Relaxed structures: P-3m1 CaI2(0001) on R-3m Al4C3(0001)

4 cells of CaI2(0001) on 7 of Al4C3(0001), with [1-210] along [41-50]; the film is strained by −1.5% and −1.5% in the plane and +1.4% along its normal. The learned potential PET-MAD placed the film on the substrate, for up to three pairs of terminations. DFT then relaxed up to 6 Å on each side of the interface, with the rest of the substrate held and the rest of the film rigid, and the same atoms of each slab alone.

The interface (84 Al, 63 C, 12 Ca and 24 I atoms), relaxed in r2SCAN+rVV10:
183
Lattice="-1.6652 8.6527 0 -6.6608 -5.7685 0 0 0 57.6" pbc="T T F"
Al -6.663 -3.85 6.703
Al -4.997 -0.966 6.703
Al -1.667 -0.966 6.703
Al -6.662 1.918 6.703
Al -3.332 1.918 6.703
Al -4.997 4.802 6.703
Al -1.667 4.802 6.703
C -4.997 -2.89 6.94
C -6.663 -0.005 6.94
C -3.332 -0.005 6.94
C -4.997 2.879 6.94
C -1.667 2.879 6.94
C -3.332 5.763 6.94
C -1.667 8.647 6.94
Al -4.994 -2.888 8.882
Al -6.659 -0.004 8.882
Al -3.329 -0.004 8.882
Al -8.324 2.881 8.882
Al -4.994 2.881 8.882
Al -1.663 2.881 8.882
Al -3.329 5.765 8.882
C -6.661 -3.849 9.889
C -4.996 -0.965 9.889
C -1.665 -0.965 9.889
C -6.661 1.919 9.889
C -3.33 1.919 9.889
C -4.996 4.804 9.889
C -1.665 4.804 9.889
Al -6.66 -1.928 10.87
Al -3.329 -1.928 10.87
Al -4.994 0.957 10.87
Al -1.664 0.957 10.87
Al -6.66 3.841 10.87
Al -3.329 3.841 10.87
Al -1.664 6.725 10.87
C -6.661 -1.923 12.779
C -3.33 -1.923 12.779
C -4.996 0.961 12.779
C -1.665 0.961 12.779
C -6.661 3.846 12.779
C -3.33 3.846 12.779
C -1.665 6.73 12.779
Al -6.661 -3.846 13.116
Al -4.996 -0.961 13.116
Al -1.665 -0.961 13.116
Al -6.661 1.923 13.116
Al -3.33 1.923 13.116
Al -4.996 4.807 13.116
Al -1.665 4.807 13.116
Al -6.661 -1.923 14.935
Al -3.33 -1.923 14.935
Al -4.996 0.961 14.935
Al -1.665 0.961 14.935
Al -6.661 3.846 14.935
Al -3.33 3.846 14.935
Al -1.665 6.73 14.935
C -6.661 -3.846 15.272
C -4.996 -0.961 15.272
C -1.665 -0.961 15.272
C -6.661 1.923 15.272
C -3.33 1.923 15.272
C -4.996 4.807 15.272
C -1.665 4.807 15.272
Al -6.661 -3.846 17.184
Al -4.996 -0.961 17.184
Al -1.665 -0.961 17.184
Al -6.661 1.923 17.184
Al -3.33 1.923 17.184
Al -4.996 4.807 17.184
Al -1.665 4.807 17.184
C -6.661 -1.923 18.175
C -3.33 -1.923 18.175
C -4.996 0.961 18.175
C -1.665 0.961 18.175
C -6.661 3.846 18.175
C -3.33 3.846 18.175
C -1.665 6.73 18.175
Al -4.996 -2.884 19.166
Al -6.661 0 19.166
Al -3.33 0 19.166
Al 0 0 19.166
Al -4.996 2.884 19.166
Al -1.665 2.884 19.166
Al -3.33 5.768 19.166
C -4.996 -2.884 21.079
C -6.661 0 21.079
C -3.33 0 21.079
C 0 0 21.079
C -4.996 2.884 21.079
C -1.665 2.884 21.079
C -3.33 5.768 21.079
Al -6.661 -1.923 21.416
Al -3.33 -1.923 21.416
Al -4.996 0.961 21.416
Al -1.665 0.961 21.416
Al -6.661 3.846 21.416
Al -3.33 3.846 21.416
Al -1.665 6.73 21.416
Al -4.996 -2.884 23.234
Al -6.661 0 23.234
Al -3.33 0 23.234
Al 0 0 23.234
Al -4.996 2.884 23.234
Al -1.665 2.884 23.234
Al -3.33 5.768 23.234
C -6.661 -1.923 23.572
C -3.33 -1.923 23.572
C -4.996 0.961 23.572
C -1.665 0.961 23.572
C -6.661 3.846 23.572
C -3.33 3.846 23.572
C -1.665 6.73 23.572
Al -6.66 -1.924 25.485
Al -3.331 -1.921 25.484
Al -4.996 0.962 25.485
Al -1.665 0.964 25.485
Al -6.664 3.846 25.485
Al -3.331 3.846 25.484
Al -1.665 6.731 25.484
C -4.998 -2.883 26.478
C -6.661 0.002 26.476
C -3.332 0.002 26.476
C 0 0.002 26.478
C -4.997 2.885 26.476
C -1.665 2.885 26.478
C -3.331 5.77 26.471
Al -6.662 -3.844 27.483
Al -4.996 -0.961 27.478
Al -1.667 -0.959 27.472
Al -6.663 1.926 27.478
Al -3.33 1.926 27.478
Al -4.996 4.808 27.471
Al -1.665 4.809 27.472
C -6.662 -3.844 29.424
C -4.997 -0.961 29.418
C -1.668 -0.959 29.407
C -6.663 1.926 29.418
C -3.33 1.926 29.418
C -4.995 4.808 29.407
C -1.666 4.811 29.408
Al -4.995 -2.883 29.648
Al -6.663 0.002 29.638
Al -3.331 0.002 29.638
Al -0.003 0.001 29.649
Al -4.996 2.887 29.638
Al -1.666 2.889 29.65
Al -3.332 5.771 29.627
I -4.174 -3.386 33.198
I -0.807 -0.503 33.199
I -4.988 0.93 33.178
I -1.657 3.793 33.198
Ca -6.653 -3.877 35.019
Ca -3.322 -0.986 34.989
Ca -7.48 0.445 34.988
Ca -4.162 3.331 34.988
I -5.816 -1.465 36.803
I -2.5 1.411 36.802
I -6.648 2.844 36.802
I -3.322 5.736 36.785
I -4.154 -3.401 40.244
I -0.823 -0.517 40.244
I -4.986 0.925 40.244
I -1.656 3.81 40.244
Ca -6.652 -3.881 42.054
Ca -3.322 -0.997 42.054
Ca -7.485 0.445 42.054
Ca -4.154 3.329 42.054
I -5.82 -1.478 43.863
I -2.49 1.406 43.863
I -6.653 2.848 43.863
I -3.322 5.732 43.863
I -4.155 -3.401 47.313
I -0.824 -0.517 47.313
I -4.987 0.925 47.313
I -1.657 3.809 47.313
Ca -6.65 -3.887 49.12
Ca -3.32 -1.002 49.12
Ca -7.483 0.44 49.12
Ca -4.152 3.324 49.12
I -5.819 -1.481 50.917
I -2.489 1.403 50.917
I -6.652 2.845 50.917
I -3.322 5.729 50.917

The strained slab of P-3m1 CaI2(0001) alone (12 Ca and 24 I atoms), relaxed in r2SCAN+rVV10:
36
Lattice="-1.6652 8.6527 0 -6.6608 -5.7685 0 0 0 32" pbc="T T F"
I -4.153 -3.408 7.133
I -0.825 -0.524 7.133
I -4.986 0.917 7.131
I -1.657 3.802 7.13
Ca -6.651 -3.889 8.931
Ca -3.321 -1.004 8.933
Ca -7.483 0.437 8.93
Ca -4.153 3.321 8.929
I -5.817 -1.485 10.735
I -2.487 1.4 10.735
I -6.65 2.843 10.733
I -3.321 5.726 10.735
I -4.152 -3.409 14.197
I -0.821 -0.525 14.197
I -4.984 0.917 14.197
I -1.654 3.802 14.197
Ca -6.65 -3.889 16.007
Ca -3.32 -1.005 16.007
Ca -7.483 0.437 16.007
Ca -4.153 3.321 16.007
I -5.818 -1.486 17.817
I -2.488 1.398 17.817
I -6.651 2.84 17.817
I -3.32 5.724 17.817
I -4.153 -3.409 21.266
I -0.822 -0.525 21.266
I -4.985 0.917 21.266
I -1.655 3.801 21.266
Ca -6.648 -3.895 23.073
Ca -3.318 -1.01 23.073
Ca -7.481 0.432 23.073
Ca -4.151 3.316 23.073
I -5.817 -1.489 24.87
I -2.487 1.395 24.87
I -6.65 2.837 24.87
I -3.32 5.721 24.87
